Relaxed structures from a DFT study of these cases:
- tricarbonyl(cycloheptatriene)molybdenum adsorbed on a full inhibitor layer of acetylacetone (enol) (bound by Hacac + OH* → C5H7O2* + H2O; 3.6 per nm²) on amorphous Al2O3 with 7.2 OH per nm²
- the reaction [C5H7O2]* + Mo(cht)(CO)3 → [C5H7O2]Mo(cht)(CO)2* + CO (Mo(cht)(CO)3 = tricarbonyl(cycloheptatriene)molybdenum) at a full inhibitor layer of acetylacetone (enol) (bound by Hacac + OH* → C5H7O2* + H2O; 3.6 per nm²) on amorphous Al2O3 with 7.2 OH per nm²
- the reaction Mo(cht)(CO)3 → Mo(cht)(CO)2* + CO (Mo(cht)(CO)3 = tricarbonyl(cycloheptatriene)molybdenum) at a full inhibitor layer of acetylacetone (enol) (bound by Hacac + OH* → C5H7O2* + H2O; 3.6 per nm²) on amorphous Al2O3 with 7.2 OH per nm²
- tricarbonyl(cycloheptatriene)molybdenum adsorbed on a full inhibitor layer of acetylacetone (enol) (bound by Hacac + OH* → C5H7O2* + H2O; 3.6 per nm²), less one molecule per cell, on amorphous Al2O3 with 7.2 OH per nm²
- the reaction Mo(cht)(CO)3 → Mo(cht)(CO)2* + CO (Mo(cht)(CO)3 = tricarbonyl(cycloheptatriene)molybdenum) at a full inhibitor layer of acetylacetone (enol) (bound by Hacac + OH* → C5H7O2* + H2O; 3.6 per nm²), less one molecule per cell, on amorphous Al2O3 with 7.2 OH per nm²
- the reaction [C5H7O2]* + Mo(cht)(CO)3 → [C5H7O2]Mo(cht)(CO)2* + CO (Mo(cht)(CO)3 = tricarbonyl(cycloheptatriene)molybdenum) at a full inhibitor layer of acetylacetone (enol) (bound by Hacac + OH* → C5H7O2* + H2O; 3.6 per nm²), less one molecule per cell, on amorphous Al2O3 with 7.2 OH per nm²

They can include metastable forms and reference structures, such as a clean host or a free molecule. Learned potentials proposed many of the starting structures, and made any amorphous part.

A slab (Al36C25H40MoO67), relaxed in r2SCAN+rVV10 with the first 52 atoms held:
169
Lattice="10.3634 0 0 -0.0736 10.699 0 0 0 32.5" pbc="T T F"
H 0.559 4.656 6
H 9.607 0.713 6.199
H 5.632 10.403 6.731
O 0.467 5.129 6.829
O 9.748 10.666 6.761
H 9.216 6.821 7.071
O 5.081 10.394 7.52
H 5.85 3.325 7.611
H 1.074 0.032 7.696
O 8.667 6.339 7.703
O 9.895 2.857 7.856
O 7.309 9.059 7.923
O 7.394 1.112 8.008
O 5.21 2.731 8.013
O 2.407 3.369 8.13
Al 9.449 4.684 8.081
Al 1.776 5.05 8.104
O 2.843 6.349 8.106
Al 8.641 10.293 8.097
O 1.708 0.529 8.281
Al 1.059 2.227 8.485
Al 5.694 1.061 8.626
O 7.882 4.029 8.639
O 9.609 8.793 8.656
Al 8.473 2.212 8.85
Al 5.698 9.097 8.78
Al 8.071 7.672 8.858
O 3.776 9.044 9.201
Al 3.864 3.176 9.336
O 0.419 4.942 9.326
O 9.387 0.712 9.424
Al 3.141 7.388 9.432
O 4.031 1.361 9.509
O 6.329 7.542 9.528
Al 2.936 10.63 9.5
O 5.972 10.427 9.972
Al 6.879 4.149 10.114
O 0.801 2.328 10.245
O 5.134 4.168 10.174
Al 10.305 8.272 10.16
O 1.593 7.613 10.329
O 9.011 7.104 10.36
O 7.605 2.534 10.503
O 2.728 4.054 10.619
Al 0.226 0.58 10.739
O 4.096 6.629 10.674
Al 0.954 4.024 10.781
O 1.936 10.629 10.955
O 7.274 5.504 11.122
Al 5.875 6.843 11.183
O 9.971 9.604 11.252
Al 4.009 4.947 11.604
Al 5.918 10.065 11.634
Al 8.876 5.969 11.734
O 10.059 4.625 11.911
Al 7.989 1.799 12.081
Al 1.975 7.271 12.085
O 9.672 1.227 12.219
O 6.45 8.429 12.251
O 4.405 10.421 12.487
O 6.851 0.542 12.578
O 2.502 5.663 12.568
O 5.229 5.982 12.616
O 0.241 7.424 12.617
O 4.542 3.522 12.713
Al 2.565 10.374 12.669
Al 10.035 9.121 12.879
O 7.67 3.132 13.144
O 2.685 8.551 13.086
O 2.464 1.274 13.414
O 8.664 5.925 13.599
Al 6.045 3.283 13.705
O 0.746 10.241 13.656
Al 0.138 1.183 13.83
Al 3.556 2.534 13.804
O 0.445 2.948 13.849
Al 9.754 4.39 13.759
Al 5.381 0.167 13.988
Al 7.128 8.495 13.978
O 8.876 8.545 14.042
H 1.288 3.172 14.349
Al 2.354 5.316 14.298
Al 5.226 6.111 14.318
Al 10.016 7.04 14.428
O 5.135 1.848 14.457
O 0.653 5.559 14.56
O 2.744 3.717 14.78
O 6.079 4.64 14.817
O 6.687 10.023 14.831
O 3.573 6.536 14.898
O 6.58 7.088 14.875
H 0.807 9.07 14.899
O 9.118 1.073 15.033
Al 2.922 8.234 14.977
O 4.119 9.679 14.974
O 1.031 8.134 15.113
O 8.927 4.132 15.342
Al 7.656 5.459 15.311
H 2.56 0.521 15.754
H 4.435 9.686 15.894
Al 7.632 0.406 15.959
Al 9.248 2.594 16.11
O 8.968 6.687 16.082
O 0.703 2.024 16.152
O 7.485 2.162 16.353
H 3.565 1.7 16.566
C 2.728 1.009 16.71
H 6.807 2.683 16.784
O 2.925 8.382 16.868
H 2.659 4.997 17.048
C 1.508 1.75 17.1
O 7.083 4.995 17.066
H 2.295 9.079 17.067
O 5.995 0.334 17.161
C 5.866 8.275 17.244
H 0.872 7.544 17.27
H 9.985 8.773 17.288
O 8.566 10.455 17.333
H 4.931 5.64 17.393
C 9.271 6.799 17.352
H 3.036 0.292 17.468
C 10.275 7.809 17.709
O 9.474 2.951 17.929
O 6.82 8.216 17.857
C 2.917 5.343 18.045
C 7.658 5.135 18.186
C 4.277 5.662 18.255
C 6.095 0.652 18.391
C 1.251 2.107 18.422
C 8.707 6.041 18.363
H 0.852 5.362 18.483
H 4.494 2.05 18.593
C 8.369 10.683 18.591
C 0.054 2.715 18.769
H 0.021 7.882 18.783
C 1.832 5.544 18.908
Mo 3.19 7.588 18.999
H 0.063 10.316 19.026
C 7.284 0.525 19.115
C 4.895 1.179 19.118
H 4.114 0.418 19.154
H 1.975 1.873 19.189
H 7.642 3.295 19.179
H 6.092 4.125 19.21
C 7.165 4.269 19.3
H 9.062 6.228 19.367
C 4.766 6.086 19.52
H 5.784 6.46 19.533
C 9.466 10.311 19.526
C 4.599 8.618 19.797
C 2.279 9.072 19.912
H 9.273 9.307 19.912
H 5.148 1.454 20.139
H 7.252 0.709 20.179
C 10.167 3.102 20.192
H 9.968 4.174 20.248
C 1.871 6.146 20.209
H 7.414 4.664 20.285
H 9.575 0.277 20.387
O 5.445 9.108 20.442
H 9.276 2.593 20.567
H 0.921 6.526 20.58
O 1.886 9.92 20.612
H 0.654 2.863 20.827
H 4.075 4.424 20.769
C 4.244 5.509 20.816
C 2.98 6.288 21.037
H 4.949 5.704 21.624
H 2.853 6.841 21.96

A slab (Al36C24H40MoO66), relaxed in r2SCAN+rVV10 with the first 52 atoms held:
167
Lattice="10.3634 0 0 -0.0736 10.699 0 0 0 32.5" pbc="T T F"
H 0.559 4.656 6
H 9.607 0.713 6.199
H 5.632 10.403 6.731
O 0.467 5.129 6.829
O 9.748 10.666 6.761
H 9.216 6.821 7.071
O 5.081 10.394 7.52
H 5.85 3.325 7.611
H 1.074 0.032 7.696
O 8.667 6.339 7.703
O 9.895 2.857 7.856
O 7.309 9.059 7.923
O 7.394 1.112 8.008
O 5.21 2.731 8.013
O 2.407 3.369 8.13
Al 9.449 4.684 8.081
Al 1.776 5.05 8.104
O 2.843 6.349 8.106
Al 8.641 10.293 8.097
O 1.708 0.529 8.281
Al 1.059 2.227 8.485
Al 5.694 1.061 8.626
O 7.882 4.029 8.639
O 9.609 8.793 8.656
Al 8.473 2.212 8.85
Al 5.698 9.097 8.78
Al 8.071 7.672 8.858
O 3.776 9.044 9.201
Al 3.864 3.176 9.336
O 0.419 4.942 9.326
O 9.387 0.712 9.424
Al 3.141 7.388 9.432
O 4.031 1.361 9.509
O 6.329 7.542 9.528
Al 2.936 10.63 9.5
O 5.972 10.427 9.972
Al 6.879 4.149 10.114
O 0.801 2.328 10.245
O 5.134 4.168 10.174
Al 10.305 8.272 10.16
O 1.593 7.613 10.329
O 9.011 7.104 10.36
O 7.605 2.534 10.503
O 2.728 4.054 10.619
Al 0.226 0.58 10.739
O 4.096 6.629 10.674
Al 0.954 4.024 10.781
O 1.936 10.629 10.955
O 7.274 5.504 11.122
Al 5.875 6.843 11.183
O 9.971 9.604 11.252
Al 4.009 4.947 11.604
Al 5.959 10.041 11.628
Al 8.878 5.966 11.735
O 10.03 4.591 11.907
Al 7.946 1.81 12.069
Al 1.966 7.27 12.074
O 9.588 1.187 12.219
O 6.483 8.417 12.247
O 2.476 5.654 12.529
O 4.445 10.346 12.461
O 6.827 0.558 12.587
O 5.234 5.99 12.621
O 0.228 7.416 12.596
Al 2.627 10.369 12.635
O 4.59 3.542 12.739
Al 10.042 9.129 12.887
O 2.657 8.569 13.062
O 7.72 3.144 13.178
O 2.617 1.21 13.408
O 8.626 5.913 13.593
O 0.64 10.295 13.749
Al 3.593 2.527 13.8
Al 6.08 3.305 13.763
Al 9.629 4.305 13.761
Al 10.209 1.134 13.905
O 0.34 2.846 13.866
Al 5.364 0.179 13.96
Al 7.117 8.499 13.991
O 8.862 8.538 14.017
Al 2.3 5.268 14.245
H 1.189 3.063 14.347
Al 5.211 6.102 14.326
Al 10.02 6.998 14.375
O 5.176 1.857 14.477
O 0.595 5.48 14.507
O 2.691 3.673 14.724
O 3.536 6.481 14.823
O 6.637 10.018 14.85
O 6.083 4.66 14.881
O 6.533 7.12 14.914
H 0.844 9.012 14.887
O 1.079 8.066 15.048
Al 2.938 8.19 14.955
O 4.06 9.699 14.985
O 8.934 1.092 15.185
O 8.823 4.155 15.403
Al 7.633 5.55 15.363
H 2.253 0.675 15.753
H 4.454 9.762 15.871
O 9.02 6.801 16
Al 7.461 0.378 16.097
O 0.478 2.23 16.301
Al 9.027 2.655 16.268
O 7.276 2.143 16.505
H 3.452 4.432 16.66
C 2.394 0.994 16.785
H 3.301 1.604 16.813
H 1.187 5.085 16.812
O 3.125 8.099 16.827
H 10.139 9.216 16.779
H 6.641 2.578 17.074
O 5.825 0.086 17.202
C 1.211 1.777 17.235
O 7.152 5.255 17.179
C 9.103 7.39 17.171
H 0.793 7.859 17.235
H 3.179 8.965 17.234
H 2.541 0.139 17.44
C 10.202 8.343 17.426
O 8.388 10.511 17.535
C 3.124 4.72 17.651
C 1.748 5.12 17.743
O 9.186 3.021 18.106
C 7.52 5.857 18.225
C 8.287 7.033 18.218
H 5.101 4.54 18.288
C 5.805 0.304 18.464
H 10.174 8.661 18.458
C 0.899 1.988 18.576
C 4.092 4.704 18.654
H 0.061 5.968 18.66
Mo 3.091 6.901 18.757
C 8.121 10.685 18.783
H 4.013 1.379 18.875
C 10.092 2.65 18.939
C 1.06 5.597 18.853
H 3.761 10.32 18.912
C 4.497 0.445 19.17
C 6.954 0.383 19.249
H 8.455 7.515 19.169
H 1.563 1.622 19.347
C 4.7 7.732 19.437
H 10.177 10.478 19.417
H 6.746 4.293 19.483
C 7.247 5.254 19.563
C 2.325 8.395 19.699
C 9.17 10.374 19.802
O 5.653 8.197 19.934
C 3.913 5.118 19.993
H 8.202 5.113 20.07
C 1.619 5.834 20.135
H 9.036 9.346 20.149
H 4.63 0.441 20.249
H 6.666 5.952 20.166
H 6.832 0.51 20.315
O 1.833 9.256 20.327
C 9.834 2.95 20.382
H 8.779 2.803 20.615
H 10.08 3.999 20.57
H 4.808 5.2 20.595
H 9.115 0.308 20.678
H 2.303 3.848 20.748
C 2.63 4.899 20.75
H 0.989 6.389 20.824
H 0.092 2.34 21.036
H 2.789 5.192 21.789

A slab (Al36C25H40MoO67), relaxed in r2SCAN+rVV10 with the first 52 atoms held:
169
Lattice="10.3634 0 0 -0.0736 10.699 0 0 0 32.5" pbc="T T F"
H 0.559 4.656 6
H 9.607 0.713 6.199
H 5.632 10.403 6.731
O 0.467 5.129 6.829
O 9.748 10.666 6.761
H 9.216 6.821 7.071
O 5.081 10.394 7.52
H 5.85 3.325 7.611
H 1.074 0.032 7.696
O 8.667 6.339 7.703
O 9.895 2.857 7.856
O 7.309 9.059 7.923
O 7.394 1.112 8.008
O 5.21 2.731 8.013
O 2.407 3.369 8.13
Al 9.449 4.684 8.081
Al 1.776 5.05 8.104
O 2.843 6.349 8.106
Al 8.641 10.293 8.097
O 1.708 0.529 8.281
Al 1.059 2.227 8.485
Al 5.694 1.061 8.626
O 7.882 4.029 8.639
O 9.609 8.793 8.656
Al 8.473 2.212 8.85
Al 5.698 9.097 8.78
Al 8.071 7.672 8.858
O 3.776 9.044 9.201
Al 3.864 3.176 9.336
O 0.419 4.942 9.326
O 9.387 0.712 9.424
Al 3.141 7.388 9.432
O 4.031 1.361 9.509
O 6.329 7.542 9.528
Al 2.936 10.63 9.5
O 5.972 10.427 9.972
Al 6.879 4.149 10.114
O 0.801 2.328 10.245
O 5.134 4.168 10.174
Al 10.305 8.272 10.16
O 1.593 7.613 10.329
O 9.011 7.104 10.36
O 7.605 2.534 10.503
O 2.728 4.054 10.619
Al 0.226 0.58 10.739
O 4.096 6.629 10.674
Al 0.954 4.024 10.781
O 1.936 10.629 10.955
O 7.274 5.504 11.122
Al 5.875 6.843 11.183
O 9.971 9.604 11.252
Al 4.009 4.947 11.604
Al 5.93 10.054 11.631
Al 8.875 5.969 11.732
O 10.059 4.624 11.91
Al 7.976 1.798 12.076
Al 1.978 7.272 12.088
O 9.65 1.219 12.214
O 6.466 8.424 12.245
O 4.416 10.382 12.48
O 6.844 0.542 12.579
O 2.503 5.663 12.571
O 5.225 5.99 12.62
O 0.242 7.426 12.616
O 4.554 3.529 12.716
Al 2.576 10.371 12.665
Al 10.044 9.127 12.882
O 7.68 3.139 13.138
O 2.671 8.554 13.098
O 2.532 1.257 13.407
O 8.661 5.925 13.593
Al 6.056 3.291 13.704
O 0.726 10.266 13.675
Al 3.574 2.537 13.805
O 0.432 2.923 13.841
Al 9.746 4.379 13.754
Al 0.048 1.172 13.85
Al 5.363 0.165 13.977
Al 7.129 8.503 13.974
O 8.876 8.551 14.036
H 1.281 3.141 14.334
Al 2.347 5.307 14.299
Al 5.22 6.115 14.324
Al 10.015 7.037 14.413
O 5.157 1.851 14.457
O 0.645 5.55 14.552
O 2.735 3.706 14.776
O 6.08 4.645 14.818
O 6.656 10.018 14.838
O 3.564 6.53 14.908
O 6.579 7.095 14.869
H 0.799 9.066 14.923
O 9.03 1.089 15.027
Al 2.912 8.227 15.005
O 4.089 9.684 14.991
O 1.028 8.126 15.115
O 8.916 4.137 15.339
Al 7.654 5.473 15.299
H 2.543 0.544 15.724
H 4.398 9.738 15.911
Al 7.553 0.439 15.971
O 0.645 1.967 16.131
Al 9.207 2.599 16.117
O 8.968 6.706 16.054
O 7.442 2.2 16.381
H 3.574 1.707 16.537
C 2.718 1.041 16.673
H 6.769 2.764 16.764
O 2.922 8.358 16.913
C 1.512 1.809 17.051
O 7.081 5.031 17.065
H 2.407 9.147 17.11
O 5.942 0.348 17.159
H 3.026 5.337 17.166
H 9.84 8.894 17.188
C 9.24 6.888 17.322
H 0.801 7.75 17.268
C 5.865 8.094 17.3
O 8.515 10.536 17.347
H 2.999 0.332 17.451
C 10.173 7.969 17.66
O 9.477 2.975 17.917
O 6.827 8.287 17.865
C 7.678 5.185 18.174
C 3.038 5.494 18.241
H 5.117 5.496 18.159
H 0.909 5.557 18.173
C 1.319 2.283 18.348
C 8.693 6.127 18.34
C 6.046 0.724 18.376
H 4.493 2.174 18.519
C 8.398 0.088 18.599
C 0.104 2.827 18.724
H 10.237 8.101 18.731
C 4.273 5.576 18.829
C 1.758 5.739 18.822
H 0.029 10.473 19.028
H 4.046 0.582 19.129
C 7.231 0.626 19.108
C 4.858 1.305 19.075
H 2.082 2.119 19.093
H 7.743 3.344 19.136
H 6.176 4.112 19.239
Mo 3.067 7.771 19.165
C 7.243 4.301 19.293
H 9.015 6.352 19.345
C 9.435 10.465 19.533
C 4.613 8.718 19.843
C 2.321 9.406 19.813
H 9.266 9.47 19.954
H 5.11 1.606 20.089
C 10.242 3.228 20.148
C 1.469 6.304 20.072
H 7.198 0.854 20.163
H 9.981 4.286 20.192
H 7.521 4.683 20.273
C 4.508 5.565 20.319
H 0.421 6.512 20.261
O 1.979 10.413 20.318
H 9.538 0.457 20.374
H 5.564 5.739 20.509
O 5.477 9.207 20.454
H 9.397 2.674 20.561
H 0.763 3.052 20.756
H 4.264 4.582 20.752
C 3.754 6.679 21.003
C 2.355 6.765 21.077
H 4.29 7.177 21.804
H 1.91 7.348 21.876

A slab (Al36C15H32O64), relaxed in r2SCAN+rVV10 with the first 52 atoms held:
147
Lattice="10.3634 0 0 -0.0736 10.699 0 0 0 30" pbc="T T F"
H 0.559 4.656 6
H 9.607 0.713 6.199
H 5.632 10.403 6.731
O 0.467 5.129 6.829
O 9.748 10.666 6.761
H 9.216 6.821 7.071
O 5.081 10.394 7.52
H 5.85 3.325 7.611
H 1.074 0.032 7.696
O 8.667 6.339 7.703
O 9.895 2.857 7.856
O 7.309 9.059 7.923
O 7.394 1.112 8.008
O 5.21 2.731 8.013
O 2.407 3.369 8.13
Al 9.449 4.684 8.081
Al 1.776 5.05 8.104
O 2.843 6.349 8.106
Al 8.641 10.293 8.097
O 1.708 0.529 8.281
Al 1.059 2.227 8.485
Al 5.694 1.061 8.626
O 7.882 4.029 8.639
O 9.609 8.793 8.656
Al 8.473 2.212 8.85
Al 5.698 9.097 8.78
Al 8.071 7.672 8.858
O 3.776 9.044 9.201
Al 3.864 3.176 9.336
O 0.419 4.942 9.326
O 9.387 0.712 9.424
Al 3.141 7.388 9.432
O 4.031 1.361 9.509
O 6.329 7.542 9.528
Al 2.936 10.63 9.5
O 5.972 10.427 9.972
Al 6.879 4.149 10.114
O 0.801 2.328 10.245
O 5.134 4.168 10.174
Al 10.305 8.272 10.16
O 1.593 7.613 10.329
O 9.011 7.104 10.36
O 7.605 2.534 10.503
O 2.728 4.054 10.619
Al 0.226 0.58 10.739
O 4.096 6.629 10.674
Al 0.954 4.024 10.781
O 1.936 10.629 10.955
O 7.274 5.504 11.122
Al 5.875 6.843 11.183
O 9.971 9.604 11.252
Al 4.009 4.947 11.604
Al 5.883 10.112 11.641
Al 8.887 5.951 11.726
O 10.033 4.54 11.947
Al 8.017 1.816 12.084
Al 2.001 7.261 12.069
O 9.736 1.313 12.21
O 6.408 8.452 12.21
O 2.486 5.642 12.549
O 4.383 10.513 12.511
O 6.847 0.592 12.554
O 5.227 5.982 12.612
O 0.264 7.391 12.61
O 4.505 3.547 12.749
Al 2.545 10.391 12.683
Al 10.093 9.091 12.896
O 2.73 8.531 13.062
O 7.684 3.126 13.2
O 2.295 1.395 13.356
O 0.856 10.205 13.55
O 8.609 5.935 13.568
Al 0.332 1.166 13.735
Al 6.019 3.312 13.748
Al 3.5 2.556 13.825
Al 9.588 4.35 13.795
Al 7.118 8.49 13.901
Al 5.405 0.217 14.03
O 8.875 8.521 14.016
Al 2.289 5.311 14.276
Al 5.159 6.14 14.315
O 0.247 2.889 14.352
Al 9.987 6.991 14.399
O 5.085 1.889 14.474
O 0.57 5.476 14.479
H 1.194 3.226 14.645
O 6.729 10.014 14.742
O 2.606 3.697 14.793
O 6.008 4.679 14.847
O 6.524 7.138 14.839
O 9.31 0.897 14.942
O 3.497 6.541 14.863
Al 2.882 8.31 14.929
O 4 9.895 14.937
O 0.989 8.056 15.127
O 8.658 4.141 15.384
Al 7.533 5.578 15.355
H 0.625 8.75 15.697
Al 9.141 2.501 15.791
Al 7.998 0.008 15.931
H 4.134 9.904 15.901
O 9.107 6.593 16.089
O 7.663 1.713 16.502
O 3.066 8.497 16.721
O 9.251 9.783 16.845
H 0.997 4.994 16.877
H 1.29 6.738 16.886
H 1.872 0.815 17.117
O 6.799 5.688 17.088
O 10.222 2.62 17.18
C 9.62 6.097 17.208
H 3.263 7.673 17.167
O 6.659 10.128 17.256
H 7.52 1.923 17.447
H 2.411 2.466 17.375
C 0.729 5.939 17.36
C 1.886 1.633 17.848
H 0.956 8.722 17.865
C 9.245 9.305 18.046
C 0.469 2.022 18.144
C 7.423 5.591 18.18
C 8.824 5.684 18.251
H 0.989 5.864 18.414
C 6.835 9.548 18.366
C 0.216 8.972 18.626
H 4.796 8.998 18.573
H 2.429 1.293 18.728
C 8.1 9.142 18.813
O 7.966 2.344 19.082
H 0.582 9.872 19.131
H 9.311 5.383 19.168
C 5.615 9.345 19.208
H 5.601 5.656 19.273
C 10.269 1.758 19.377
C 6.624 5.309 19.408
H 0.144 8.177 19.367
H 6.614 4.223 19.548
H 5.313 10.314 19.615
C 8.91 1.952 19.79
H 8.194 8.68 19.787
H 5.788 8.654 20.032
H 0.57 1.341 20.123
H 7.073 5.756 20.295
C 8.607 1.589 21.23
H 8.433 0.51 21.283
H 7.697 2.093 21.552
H 9.431 1.824 21.904

A slab (Al36C25H40MoO67), relaxed in r2SCAN+rVV10 with the first 52 atoms held:
169
Lattice="10.3634 0 0 -0.0736 10.699 0 0 0 32.5" pbc="T T F"
H 0.559 4.656 6
H 9.607 0.713 6.199
H 5.632 10.403 6.731
O 0.467 5.129 6.829
O 9.748 10.666 6.761
H 9.216 6.821 7.071
O 5.081 10.394 7.52
H 5.85 3.325 7.611
H 1.074 0.032 7.696
O 8.667 6.339 7.703
O 9.895 2.857 7.856
O 7.309 9.059 7.923
O 7.394 1.112 8.008
O 5.21 2.731 8.013
O 2.407 3.369 8.13
Al 9.449 4.684 8.081
Al 1.776 5.05 8.104
O 2.843 6.349 8.106
Al 8.641 10.293 8.097
O 1.708 0.529 8.281
Al 1.059 2.227 8.485
Al 5.694 1.061 8.626
O 7.882 4.029 8.639
O 9.609 8.793 8.656
Al 8.473 2.212 8.85
Al 5.698 9.097 8.78
Al 8.071 7.672 8.858
O 3.776 9.044 9.201
Al 3.864 3.176 9.336
O 0.419 4.942 9.326
O 9.387 0.712 9.424
Al 3.141 7.388 9.432
O 4.031 1.361 9.509
O 6.329 7.542 9.528
Al 2.936 10.63 9.5
O 5.972 10.427 9.972
Al 6.879 4.149 10.114
O 0.801 2.328 10.245
O 5.134 4.168 10.174
Al 10.305 8.272 10.16
O 1.593 7.613 10.329
O 9.011 7.104 10.36
O 7.605 2.534 10.503
O 2.728 4.054 10.619
Al 0.226 0.58 10.739
O 4.096 6.629 10.674
Al 0.954 4.024 10.781
O 1.936 10.629 10.955
O 7.274 5.504 11.122
Al 5.875 6.843 11.183
O 9.971 9.604 11.252
Al 4.009 4.947 11.604
Al 5.881 10.119 11.641
Al 8.89 5.945 11.728
O 10.033 4.529 11.953
Al 8.018 1.822 12.085
Al 2.001 7.258 12.067
O 9.733 1.316 12.216
O 6.403 8.456 12.201
O 6.839 0.609 12.547
O 2.483 5.639 12.548
O 4.376 10.511 12.508
O 5.226 5.978 12.609
O 0.262 7.38 12.608
O 4.522 3.544 12.737
Al 2.536 10.392 12.683
Al 10.096 9.083 12.896
O 2.717 8.533 13.063
O 7.705 3.137 13.208
O 2.295 1.397 13.343
O 8.603 5.914 13.574
O 0.845 10.21 13.557
Al 0.306 1.161 13.749
Al 6.03 3.31 13.748
Al 3.507 2.555 13.797
Al 9.568 4.325 13.808
Al 7.115 8.491 13.888
Al 5.383 0.212 14.028
O 8.868 8.511 13.997
Al 2.279 5.314 14.274
Al 5.157 6.14 14.311
O 0.248 2.874 14.398
Al 9.98 6.978 14.395
O 5.085 1.889 14.469
O 0.561 5.459 14.485
H 1.211 3.226 14.64
O 6.714 10.014 14.721
O 2.606 3.691 14.769
O 6.009 4.676 14.849
O 6.52 7.139 14.815
O 3.495 6.537 14.855
Al 2.876 8.304 14.933
O 3.991 9.89 14.94
O 9.277 0.906 14.971
O 0.986 8.042 15.117
O 8.663 4.136 15.428
Al 7.536 5.583 15.353
H 0.644 8.666 15.771
Al 7.931 0.026 15.934
Al 9.174 2.503 15.853
H 4.137 9.896 15.902
H 2.117 1.443 15.967
O 9.085 6.614 16.065
H 0.825 0.301 16.385
O 7.676 1.737 16.537
O 3.048 8.489 16.723
C 1.602 0.948 16.796
H 1.26 6.767 16.935
O 9.104 9.75 16.868
H 0.901 5.041 16.977
O 6.756 5.781 17.051
C 9.56 6.211 17.237
H 3.24 7.666 17.176
O 6.515 10.22 17.214
H 2.335 0.339 17.322
H 7.201 1.97 17.346
O 10.26 2.564 17.298
C 4.199 3.849 17.377
C 0.656 6.01 17.426
O 3.785 4.878 17.589
C 0.987 1.993 17.678
H 0.741 8.71 18.007
C 9.081 9.432 18.125
C 7.323 5.9 18.171
C 8.722 5.955 18.297
C 6.676 9.791 18.397
H 0.89 5.954 18.488
C 0.043 9.122 18.736
H 4.628 9.307 18.666
C 1.688 2.346 18.826
H 2.663 1.884 18.914
C 7.931 9.418 18.901
H 5.531 6.498 19.123
H 0.474 10.061 19.098
O 6.929 2.311 19.188
C 5.45 9.731 19.249
H 9.166 5.759 19.262
C 6.435 5.94 19.369
H 5.245 0.059 19.507
H 6.139 4.917 19.621
H -0.052 8.462 19.597
C 1.387 3.316 19.803
H 8.018 9.127 19.937
C 7.744 2.61 19.989
O 0.257 3.836 20.016
H 6.937 6.383 20.226
H 5.606 9.169 20.168
H 3.485 3.34 20.404
H 2.601 4.872 20.595
C 2.528 3.784 20.674
C 9.511 1.237 21.22
O 9.726 0.096 21.29
Mo 8.993 3.119 21.329
H 2.296 3.553 21.716
H 8.571 6.219 21.829
H 6.588 4.963 22.002
C 8.659 5.256 22.32
H 0.399 5.511 22.315
C 7.472 4.501 22.429
H 6.337 2.719 22.666
C 9.98 4.881 22.727
C 7.306 3.165 22.868
C 8.353 2.344 23.334
C 0.028 3.774 23.422
H 8.088 1.303 23.486
H 1.096 3.636 23.537
C 9.489 2.857 24.2
H 10.074 2.003 24.545
H 9.101 3.359 25.097
